Relaxed crystal structures

Cs2CrI4 (P4/mmm), relaxed in r2SCAN:
{"group": "P4/mmm", "cell": {"a": 8.625, "c": 5.006}, "sites": [["Cs", "2e", 0, 0.5, 0.5], ["Cr", "1a", 0, 0, 0], ["I", "4j", 0.2246, 0.2246, 0]]}

CsCrCl3 (I4/mmm), relaxed in r2SCAN:
{"group": "I4/mmm", "cell": {"a": 6.63, "c": 36.328}, "sites": [["Cs", "4e", 0, 0, 0.2306], ["Cr", "2a", 0, 0, 0], ["Cr", "2b", 0, 0, 0.5], ["Cl", "4d", 0, 0.5, 0.25], ["Cl", "8h", 0.25, 0.25, 0]]}

CsCrCl3 (I4/mcm), relaxed in r2SCAN:
{"group": "I4/mcm", "cell": {"a": 7.174, "c": 10.044}, "sites": [["Cs", "4a", 0, 0, 0.25], ["Cr", "4d", 0, 0.5, 0], ["Cl", "4b", 0, 0.5, 0.25], ["Cl", "8h", 0.2406, 0.7406, 0]]}

CsCrF3 (I4/mcm), relaxed in r2SCAN:
{"group": "I4/mcm", "cell": {"a": 6.466, "c": 8.079}, "sites": [["Cs", "4a", 0, 0, 0.25], ["Cr", "4d", 0, 0.5, 0], ["F", "4b", 0, 0.5, 0.25], ["F", "8h", 0.2137, 0.7137, 0]]}

CsCrCl2F (P3121), relaxed in r2SCAN:
{"group": "P3_121", "cell": {"a": 6.882, "c": 8.462}, "sites": [["Cs", "3b", 0.3199, 0, "5/6"], ["Cr", "3a", 0.2673, 0, "1/3"], ["F", "3b", 0.8854, 0, "5/6"], ["Cl", "6c", 0.5918, 0.1399, 0.4967]]}

CsCrBr2Cl (P3121), relaxed in r2SCAN:
{"group": "P3_121", "cell": {"a": 7.408, "c": 9.067}, "sites": [["Cs", "3b", 0.3313, 0, "5/6"], ["Cr", "3a", 0.3165, 0, "1/3"], ["Cl", "3b", 0.8427, 0, "5/6"], ["Br", "6c", 0.6569, 0.1586, 0.5035]]}

CsCrICl2 (I4/mcm), relaxed in r2SCAN:
{"group": "I4/mcm", "cell": {"a": 7.488, "c": 11.219}, "sites": [["Cs", "4a", 0, 0, 0.25], ["Cr", "4d", 0, 0.5, 0], ["I", "4b", 0, 0.5, 0.25], ["Cl", "8h", 0.2251, 0.7251, 0]]}

Cs2MnCrO4 (I-4), relaxed in PBE:
{"group": "I-4", "cell": {"a": 6.063, "c": 8.288}, "sites": [["Cs", "2b", 0, 0, 0.5], ["Cs", "2d", 0, 0.5, 0.75], ["Mn", "2a", 0, 0, 0], ["Cr", "2c", 0, 0.5, 0.25], ["O", "8g", 0.0728, 0.2684, 0.1288]]}

CsFeCrO4 (P63), relaxed in PBE:
{"group": "P6_3", "cell": {"a": 5.673, "c": 9.439}, "sites": [["Cs", "2a", 0, 0, 0.25], ["Fe", "2b", "1/3", "2/3", 0.0638], ["Cr", "2b", "1/3", "2/3", 0.4472], ["O", "2b", "1/3", "2/3", 0.2641], ["O", "6c", 0.6032, 0.586, 0.0058]]}

CsFeCrO4 (I-4), relaxed in PBE:
{"group": "I-4", "cell": {"a": 5.854, "c": 8.267}, "sites": [["Cs", "2d", 0, 0.5, 0.75], ["Fe", "2a", 0, 0, 0], ["Cr", "2c", 0, 0.5, 0.25], ["O", "8g", 0.0304, 0.2609, 0.1295]]}

Cs2MnCrO4 (C2221), relaxed in PBE:
{"group": "C222_1", "cell": {"a": 8.633, "b": 8.653, "c": 8.294}, "sites": [["Cs", "4a", 0.7127, 0, 0], ["Cs", "4b", 0, 0.7855, 0.25], ["Mn", "4b", 0, 0.2227, 0.25], ["Cr", "4a", 0.2776, 0, 0], ["O", "8c", 0.1607, 0.0863, 0.1521], ["O", "8c", 0.3971, 0.1465, 0.9149]]}

CsFeCrO4 (P31c), relaxed in PBE:
{"group": "P31c", "cell": {"a": 5.679, "c": 9.437}, "sites": [["Cs", "2a", 0, 0, 0.25], ["Fe", "2b", "1/3", "2/3", 0.0642], ["Cr", "2b", "1/3", "2/3", 0.4477], ["O", "2b", "1/3", "2/3", 0.2645], ["O", "6c", 0.6021, 0.5851, 0.0061]]}

CsFeCrO4 (P63), relaxed in r2SCAN:
{"group": "P6_3", "cell": {"a": 5.59, "c": 9.399}, "sites": [["Cs", "2a", 0, 0, 0.25], ["Fe", "2b", "1/3", "2/3", 0.0617], ["Cr", "2b", "1/3", "2/3", 0.445], ["O", "2b", "1/3", "2/3", 0.2605], ["O", "6c", 0.6127, 0.5982, 0.0038]]}
